Relaxed crystal structures

BeSiN2 (Pna21), relaxed in BEEF-vdW:
{"group": "Pna2_1", "cell": {"a": 4.997, "b": 5.777, "c": 4.703}, "sites": [["Be", "4a", 0.0835, 0.1258, 0], ["Si", "4a", 0.0848, 0.6251, -0.0006], ["N", "4a", 0.085, 0.1281, 0.3793], ["N", "4a", 0.0789, 0.622, 0.3736]]}
